Relaxed structures from a DFT study of these cases:
- Ru in place of one Co atom 0.7 Å below the Si-terminated CoSi2(111) surface
- Ru in place of one Co atom 3.8 Å below the Si-terminated CoSi2(111) surface

They can include metastable forms, forms that only their symmetry keeps from distorting, and reference structures, such as a clean host or a free molecule. Many lattices were held, and may come from another functional. Learned potentials proposed many of the starting structures, and made any amorphous part.

A slab (15 Co, 1 Ru and 32 Si atoms), relaxed in rev-vdW-DF2 with the first 12 atoms held:
48
Lattice="7.5604 0 0 -3.7802 6.5475 0 0 0 24.3" pbc="T T F"
Si 0 2.183 5.5
Si 3.78 2.183 5.5
Si -1.89 5.456 5.5
Si 1.89 5.456 5.5
Co 1.89 1.091 6.272
Co 5.67 1.091 6.272
Co 0 4.365 6.272
Co 3.78 4.365 6.272
Si 0 0 7.043
Si 3.78 0 7.043
Si -1.89 3.274 7.043
Si 1.89 3.274 7.043
Si 1.89 1.092 8.566
Si 5.67 1.091 8.566
Si 0 4.365 8.566
Si 3.78 4.365 8.566
Co 0 0 9.361
Co 3.779 0 9.361
Co -1.89 3.274 9.361
Co 1.89 3.274 9.363
Si 0 2.183 10.12
Si 3.779 2.183 10.12
Si -1.891 5.457 10.111
Si 1.89 5.456 10.119
Si 3.785 0.003 11.673
Si 7.554 0.004 11.673
Si 1.89 3.274 11.678
Si 5.67 3.268 11.673
Co -0.007 2.179 12.44
Co 3.787 2.179 12.439
Co -1.891 5.457 12.42
Co 1.89 5.464 12.439
Si 1.889 1.089 13.217
Si -0.003 4.367 13.218
Si 3.782 4.367 13.218
Si 5.67 1.092 13.268
Si 0.036 2.206 14.731
Si 3.741 2.205 14.73
Si 1.889 5.413 14.731
Si -1.891 5.457 14.731
Co 1.888 1.096 15.53
Co 0.002 4.365 15.532
Co 3.776 4.363 15.531
Ru 5.668 1.092 15.731
Si 1.889 3.274 16.24
Si -1.891 3.41 16.319
Si -3.664 6.48 16.318
Si -0.121 6.481 16.319

A slab (15 Co, 1 Ru and 32 Si atoms), relaxed in rev-vdW-DF2 with the first 12 atoms held:
48
Lattice="7.5604 0 0 -3.7802 6.5475 0 0 0 24.3" pbc="T T F"
Si 0 2.183 5.5
Si 3.78 2.183 5.5
Si -1.89 5.456 5.5
Si 1.89 5.456 5.5
Co 1.89 1.091 6.272
Co 5.67 1.091 6.272
Co 0 4.365 6.272
Co 3.78 4.365 6.272
Si 0 0 7.043
Si 3.78 0 7.043
Si -1.89 3.274 7.043
Si 1.89 3.274 7.043
Si 1.89 1.092 8.567
Si 5.67 1.076 8.562
Si 0.002 4.373 8.556
Si 3.778 4.373 8.556
Co -1.89 3.276 9.347
Co 1.89 3.296 9.363
Co -0.001 6.536 9.383
Co 3.781 6.536 9.383
Si 0.005 2.184 10.11
Si 3.775 2.184 10.11
Si -1.89 5.45 10.164
Si 1.89 5.458 10.183
Si -1.89 3.278 11.637
Si 0.071 0 11.671
Si 3.708 0 11.671
Si 1.89 3.294 11.656
Co 0.032 2.198 12.412
Co 3.748 2.198 12.412
Co -1.89 5.394 12.529
Ru 1.89 5.512 12.742
Si 5.67 1.274 13.13
Si 1.89 1.068 13.214
Si -0.065 4.249 13.38
Si 3.845 4.249 13.381
Si 0.015 1.982 14.759
Si 3.765 1.982 14.759
Si -1.89 5.199 14.865
Si 1.89 5.084 15.1
Co 5.67 0.778 15.322
Co 1.89 0.86 15.513
Co -0.038 4.072 15.715
Co 3.818 4.072 15.715
Si -0.013 6.334 16.208
Si 3.793 6.334 16.208
Si 5.67 2.886 16.269
Si 1.89 2.961 16.368

A slab (15 Co, 1 Ru and 32 Si atoms), relaxed in rev-vdW-DF2 with the first 12 atoms held:
48
Lattice="7.5604 0 0 -3.7802 6.5475 0 0 0 24.3" pbc="T T F"
Si 0 2.183 5.5
Si 3.78 2.183 5.5
Si -1.89 5.456 5.5
Si 1.89 5.456 5.5
Co 1.89 1.091 6.272
Co 5.67 1.091 6.272
Co 0 4.365 6.272
Co 3.78 4.365 6.272
Si 0 0 7.043
Si 3.78 0 7.043
Si -1.89 3.274 7.043
Si 1.89 3.274 7.043
Si 3.798 4.354 8.549
Si 1.93 1.068 8.563
Si 5.649 1.115 8.566
Si -0.031 4.372 8.566
Co 0.021 0.016 9.31
Co 1.887 3.247 9.31
Co 5.657 3.281 9.436
Co 0.022 6.535 9.498
Si 1.951 5.421 9.907
Si 0.001 2.182 10.056
Si 3.733 2.224 10.161
Si -1.95 5.477 10.161
Si 7.435 0.153 11.618
Si 1.695 3.306 11.618
Si 5.407 3.426 11.742
Si 3.381 0.231 11.752
Ru 1.584 5.633 12.253
Co -0.239 2.321 12.388
Co 3.528 2.35 12.505
Co -2.162 5.591 12.505
Si 1.624 1.245 13.293
Si 5.44 1.3 13.292
Si -0.296 4.46 13.292
Si 3.533 4.508 13.309
Si -0.24 2.321 14.778
Si 3.535 2.325 14.82
Si -2.136 5.597 14.82
Si 1.644 5.598 14.792
Co 1.641 1.235 15.577
Co 5.437 1.234 15.567
Co -0.24 4.496 15.567
Co 3.528 4.511 15.592
Si 3.544 0.136 16.265
Si 7.312 0.138 16.274
Si 1.646 3.42 16.274
Si 5.426 3.415 16.263
